Relaxed surfaces of Ba4Pd3Cu (Pmm2)

Miller indices refer to the conventional cell with roughly a = 4.5 Å, b = 4.7 Å, c = 12.1 Å. A slab's termination, or an adsorbate's site, needn't be the most stable one. Unless it was free, the lattice is the bulk crystal's, which may come from another functional.

A (001) slab (4 Ba, 1 Cu and 3 Pd atoms), relaxed in r2SCAN with the first 4 atoms held:
8
Lattice="4.4605 0 0 0 4.6708 0 0 0 25.006" pbc="T T F"
Pd 2.23 0 10.197
Ba 0 2.335 11.269
Ba 2.23 0 13.925
Pd 0 2.335 14.654
Ba 0 0 7.903
Cu 2.23 2.335 9.01
Pd 0 0 16.221
Ba 2.23 2.335 17.191

A (001) slab (4 Ba, 1 Cu and 3 Pd atoms), relaxed in r2SCAN with the first 4 atoms held:
8
Lattice="4.4605 0 0 0 4.6708 0 0 0 25.0992" pbc="T T F"
Pd 0 0 10.384
Ba 2.23 2.335 11.081
Ba 0 0 13.831
Cu 2.23 2.335 14.868
Ba 2.23 0 7.83
Pd 0 2.335 8.79
Pd 2.23 0 16.028
Ba 0 2.335 17.235
